Relaxed structures: Fddd RuGa2(001) on P21/c BaO2H2(10-1)

4 cells of RuGa2(001) on 1 of BaO2H2(10-1), with [010] along [010]; the film is strained by −1.6% and −4.5% in the plane and +2.4% along its normal. The learned potential PET-MAD placed the film on the substrate, for up to three pairs of terminations. DFT then relaxed up to 6 Å on each side of the interface, with the rest of the substrate held and the rest of the film rigid, and the same atoms of each slab alone.

The interface (24 Ba, 88 Ga, 48 H, 48 O and 44 Ru atoms), relaxed in r2SCAN+rVV10:
252
Lattice="7.7902 0 0 0 9.2804 0 0 0 60.48" pbc="T T F"
H 6.156 3.978 7.887
H 6.365 9.104 8.439
O 6.076 4.117 8.835
O 6.843 0.091 9.229
O 2.831 3.863 9.668
O 3.739 8.615 9.719
H 7.539 1.58 10.018
Ba 4.402 5.906 9.985
Ba 4.897 1.984 10.129
H 6.685 7.667 10.127
Ba 0.379 4.591 10.39
H 2.714 3.308 10.461
Ba 1.293 8.773 10.475
H 4.209 8.669 10.565
O 6.898 6.911 10.711
O 7.78 2.005 10.861
H 6.011 8.985 11.391
H 1.74 2.05 11.489
O 2.306 6.301 11.615
O 2.64 2.027 11.861
O 5.158 4.189 11.942
O 5.467 0.007 12.131
H 6.047 4.3 12.323
H 1.819 6.819 12.274
O 1.036 8.681 13.025
O 0.081 4.43 13.065
H 3.613 6.841 13.121
Ba 7.371 1.647 13.447
H 5.04 3.057 13.364
Ba 6.625 7.001 13.484
Ba 2.772 4.281 13.563
Ba 3.501 0.367 13.817
H 1.115 8.183 13.878
H 7.536 4.494 13.975
O 3.931 6.861 14.039
O 4.962 2.617 14.239
H 2.146 6.958 14.83
H 5.743 4.298 14.884
O 1.574 2 15.085
O 1.253 7.118 15.197
O 6.537 9.113 15.324
O 6.216 4.95 15.436
H 2.047 2.652 15.637
H 5.645 9.273 15.691
O 2.829 4.334 16.282
O 3.849 0.052 16.446
H 0.311 2.493 16.503
Ba 4.29 6.56 16.719
H 6.637 8.03 16.716
Ba 5.025 2.643 16.915
Ba 1.13 9.239 16.943
H 2.742 3.852 17.142
Ba 0.395 5.322 17.139
H 4.206 0.108 17.355
O 7.744 2.549 17.412
O 6.724 7.548 17.576
H 1.75 2.609 18.167
H 5.943 9.23 18.221
O 2.321 6.932 18.422
O 2.642 2.769 18.534
O 5.148 4.764 18.661
O 5.469 0.601 18.773
H 6.041 4.924 19.028
H 1.848 7.583 18.974
O 1.067 9.265 19.619
O 0.046 4.984 19.782
H 3.584 7.425 19.839
Ba 7.395 2.211 20.056
H 5.048 3.681 20.053
Ba 2.765 4.89 20.279
Ba 6.66 7.574 20.252
Ba 3.5 0.973 20.475
H 1.153 8.784 20.478
H 7.479 5.04 20.692
O 3.941 7.481 20.748
O 4.962 3.199 20.912
H 2.146 7.541 21.503
H 5.743 4.881 21.557
O 1.574 2.583 21.758
O 1.253 7.701 21.87
O 6.537 0.415 21.997
O 6.216 5.533 22.109
H 2.047 3.234 22.31
H 5.645 0.575 22.364
O 2.84 4.919 22.95
O 3.867 0.618 23.163
H 0.392 3.074 23.302
Ba 4.306 7.136 23.369
H 6.603 8.667 23.472
Ba 5.085 3.21 23.568
Ba 1.129 0.51 23.68
H 2.783 4.427 23.797
Ba 0.347 5.887 23.842
H 4.202 0.675 24.072
O 0.034 3.121 24.208
O 6.698 8.2 24.332
H 1.91 3.189 24.95
O 2.214 7.466 24.965
H 5.971 0.698 25.058
O 2.846 3.294 25.197
O 5.351 5.339 25.16
O 5.529 1.351 25.628
H 1.694 7.739 25.733
H 6.062 5.476 25.8
H 3.473 8.043 26.069
O 0.909 0.644 26.45
O 0.059 5.635 26.636
Ba 7.347 2.953 26.834
Ba 3.297 5.449 26.894
O 3.98 8.124 26.902
Ba 6.558 8.159 26.98
Ba 3.398 1.464 27.13
H 1.138 9.249 27.117
H 0.606 6.196 27.223
H 6.36 5.303 27.849
H 2.368 7.87 27.858
O 1.838 3.371 28.141
O 5.514 4.906 28.115
O 1.455 7.582 28.056
H 1.398 4.201 28.375
Ga 0.069 0.57 30.167
Ga 4.033 7.574 30.202
Ga 2.728 0.495 30.32
Ga 6.629 2.772 30.262
Ru 5.309 5.13 30.296
Ga 0.091 5.176 30.321
Ru 1.407 7.449 30.278
Ga 6.621 7.475 30.321
Ru 5.311 0.538 30.405
Ru 1.426 2.848 30.358
Ga 4.032 2.835 30.352
Ga 2.769 5.187 30.373
Ga 2.077 1.681 32.544
Ru 7.293 1.689 32.542
Ga 5.973 3.995 32.519
Ga 4.676 6.345 32.507
Ru 7.27 6.323 32.538
Ru 3.365 8.631 32.547
Ga 0.782 8.677 32.478
Ga 4.698 1.681 32.575
Ga 0.803 4.006 32.55
Ru 3.39 4.02 32.56
Ga 2.049 6.346 32.564
Ga 5.961 8.644 32.554
Ga 0.125 7.493 34.745
Ru 5.327 7.482 34.749
Ru 1.43 0.518 34.75
Ga 4.013 0.516 34.765
Ga 6.637 0.528 34.76
Ga 0.125 2.841 34.761
Ga 2.744 2.843 34.761
Ru 5.33 2.85 34.755
Ru 1.43 5.163 34.755
Ga 4.025 5.174 34.758
Ga 6.636 5.164 34.755
Ga 2.738 7.485 34.768
Ga 0.791 1.682 36.966
Ru 3.378 1.684 36.966
Ga 5.967 1.683 36.963
Ga 2.072 4.004 36.963
Ga 4.686 4.002 36.966
Ru 7.274 4.004 36.966
Ga 0.791 6.322 36.966
Ru 3.378 6.324 36.966
Ga 5.967 6.324 36.963
Ga 2.072 8.644 36.963
Ga 4.686 8.642 36.966
Ru 7.274 8.644 36.966
Ga 0.125 0.523 39.186
Ga 2.74 0.523 39.183
Ru 5.329 0.522 39.184
Ru 1.434 2.842 39.184
Ga 4.02 2.843 39.186
Ga 6.635 2.843 39.183
Ga 0.125 5.163 39.186
Ga 2.74 5.163 39.183
Ru 5.329 5.162 39.184
Ru 1.434 7.482 39.184
Ga 4.02 7.483 39.186
Ga 6.635 7.483 39.183
Ga 2.072 1.683 41.402
Ga 4.686 1.682 41.405
Ru 7.274 1.684 41.404
Ga 0.791 4.002 41.405
Ru 3.378 4.004 41.404
Ga 5.967 4.004 41.402
Ga 2.072 6.324 41.402
Ga 4.686 6.322 41.405
Ru 7.274 6.324 41.404
Ga 0.791 8.642 41.405
Ru 3.378 8.644 41.404
Ga 5.967 8.644 41.402
Ru 1.434 0.522 43.623
Ga 4.02 0.523 43.624
Ga 6.635 0.523 43.622
Ga 0.125 2.843 43.624
Ga 2.74 2.843 43.622
Ru 5.329 2.842 43.623
Ru 1.434 5.162 43.623
Ga 4.02 5.163 43.624
Ga 6.635 5.163 43.622
Ga 0.125 7.483 43.624
Ga 2.74 7.483 43.622
Ru 5.329 7.482 43.623
Ga 0.791 1.682 45.843
Ru 3.378 1.684 45.843
Ga 5.967 1.683 45.841
Ga 2.072 4.004 45.841
Ga 4.686 4.002 45.843
Ru 7.274 4.004 45.843
Ga 0.791 6.322 45.843
Ru 3.378 6.324 45.843
Ga 5.967 6.324 45.841
Ga 2.072 8.644 45.841
Ga 4.686 8.642 45.843
Ru 7.274 8.644 45.843
Ru 5.327 0.524 48.018
Ru 1.432 2.844 48.018
Ru 5.327 5.164 48.018
Ru 1.432 7.484 48.018
Ga 0.125 0.517 48.062
Ga 2.736 0.533 48.059
Ga 4.02 2.837 48.062
Ga 6.631 2.853 48.059
Ga 0.125 5.157 48.062
Ga 2.736 5.173 48.059
Ga 4.02 7.477 48.062
Ga 6.631 7.493 48.059
Ru 7.271 1.684 50.205
Ru 3.376 4.004 50.205
Ru 7.271 6.324 50.205
Ru 3.376 8.645 50.205
Ga 2.075 1.708 50.295
Ga 4.675 1.661 50.3
Ga 0.78 3.981 50.3
Ga 5.97 4.028 50.295
Ga 2.075 6.348 50.295
Ga 4.675 6.301 50.3
Ga 0.78 8.621 50.3
Ga 5.97 8.668 50.295
Ru 1.434 0.525 52.375
Ru 5.329 2.845 52.375
Ru 1.434 5.165 52.375
Ru 5.329 7.485 52.375
Ga 6.639 0.557 52.645
Ga 2.744 2.877 52.645
Ga 6.639 5.197 52.645
Ga 2.744 7.518 52.645
Ga 4.017 0.491 52.651
Ga 0.122 2.811 52.651
Ga 4.017 5.131 52.651
Ga 0.122 7.451 52.651

The strained slab of Fddd RuGa2(001) alone (88 Ga and 44 Ru atoms), relaxed in r2SCAN+rVV10:
132
Lattice="7.7902 0 0 0 9.2804 0 0 0 35.84" pbc="T T F"
Ga 0.113 0.532 6.728
Ga 2.729 0.474 6.727
Ga 6.624 2.794 6.727
Ga 4.008 2.852 6.728
Ga 2.729 5.114 6.727
Ga 0.113 5.172 6.728
Ga 6.624 7.434 6.727
Ga 4.008 7.493 6.727
Ru 5.316 0.503 6.924
Ru 1.421 2.823 6.924
Ru 5.316 5.143 6.924
Ru 1.421 7.463 6.924
Ga 2.07 1.638 9.043
Ga 4.669 1.688 9.044
Ga 0.773 4.008 9.044
Ga 5.965 3.958 9.043
Ga 2.069 6.278 9.043
Ga 4.668 6.329 9.044
Ga 0.773 8.649 9.044
Ga 5.965 8.598 9.043
Ru 7.264 1.663 9.068
Ru 3.369 3.983 9.068
Ru 7.264 6.304 9.068
Ru 3.369 8.624 9.068
Ru 1.421 0.503 11.277
Ga 4.008 0.503 11.269
Ga 6.625 0.503 11.268
Ga 0.113 2.823 11.269
Ga 2.73 2.823 11.268
Ru 5.316 2.823 11.277
Ru 1.421 5.144 11.277
Ga 4.008 5.143 11.269
Ga 6.625 5.143 11.268
Ga 0.113 7.463 11.269
Ga 2.73 7.463 11.268
Ru 5.316 7.464 11.277
Ga 0.782 1.662 13.482
Ru 3.369 1.664 13.482
Ga 5.957 1.664 13.48
Ga 2.062 3.984 13.48
Ga 4.677 3.982 13.482
Ru 7.264 3.984 13.482
Ga 0.782 6.302 13.482
Ru 3.369 6.304 13.482
Ga 5.957 6.304 13.48
Ga 2.062 8.624 13.48
Ga 4.677 8.622 13.482
Ru 7.264 8.624 13.482
Ga 0.116 0.503 15.702
Ga 2.731 0.503 15.7
Ru 5.319 0.502 15.7
Ru 1.424 2.823 15.7
Ga 4.011 2.823 15.702
Ga 6.626 2.823 15.7
Ga 0.116 5.143 15.702
Ga 2.731 5.143 15.7
Ru 5.319 5.143 15.7
Ru 1.424 7.463 15.7
Ga 4.011 7.463 15.702
Ga 6.626 7.463 15.7
Ga 2.062 1.664 17.919
Ga 4.677 1.662 17.921
Ru 7.264 1.664 17.921
Ga 0.782 3.982 17.921
Ru 3.369 3.984 17.921
Ga 5.957 3.984 17.919
Ga 2.062 6.304 17.919
Ga 4.677 6.302 17.921
Ru 7.264 6.304 17.921
Ga 0.782 8.622 17.921
Ru 3.369 8.624 17.921
Ga 5.957 8.624 17.919
Ru 1.424 0.502 20.139
Ga 4.011 0.503 20.141
Ga 6.626 0.503 20.138
Ga 0.116 2.823 20.141
Ga 2.731 2.823 20.138
Ru 5.319 2.823 20.139
Ru 1.424 5.143 20.139
Ga 4.011 5.143 20.141
Ga 6.626 5.143 20.138
Ga 0.116 7.463 20.141
Ga 2.731 7.463 20.138
Ru 5.319 7.463 20.139
Ga 0.782 1.662 22.36
Ru 3.369 1.664 22.36
Ga 5.957 1.664 22.357
Ga 2.062 3.984 22.357
Ga 4.677 3.982 22.36
Ru 7.264 3.984 22.36
Ga 0.782 6.302 22.36
Ru 3.369 6.304 22.36
Ga 5.957 6.304 22.357
Ga 2.062 8.624 22.357
Ga 4.677 8.622 22.36
Ru 7.264 8.624 22.36
Ru 5.317 0.504 24.535
Ru 1.422 2.825 24.535
Ru 5.317 5.145 24.535
Ru 1.422 7.465 24.535
Ga 0.115 0.497 24.578
Ga 2.727 0.513 24.575
Ga 4.01 2.817 24.578
Ga 6.622 2.833 24.575
Ga 0.115 5.137 24.578
Ga 2.727 5.153 24.575
Ga 4.01 7.457 24.578
Ga 6.622 7.473 24.575
Ru 7.261 1.664 26.721
Ru 3.366 3.985 26.721
Ru 7.261 6.305 26.721
Ru 3.366 8.625 26.721
Ga 4.666 1.641 26.816
Ga 2.065 1.688 26.812
Ga 0.771 3.961 26.816
Ga 5.961 4.008 26.812
Ga 2.065 6.329 26.812
Ga 4.666 6.281 26.816
Ga 0.771 8.601 26.816
Ga 5.961 8.649 26.812
Ru 1.424 0.505 28.891
Ru 5.319 2.825 28.891
Ru 1.424 5.145 28.891
Ru 5.319 7.466 28.891
Ga 4.008 0.471 29.168
Ga 6.63 0.537 29.162
Ga 0.113 2.791 29.168
Ga 2.735 2.857 29.162
Ga 4.008 5.111 29.168
Ga 6.63 5.178 29.162
Ga 0.113 7.431 29.168
Ga 2.735 7.498 29.162
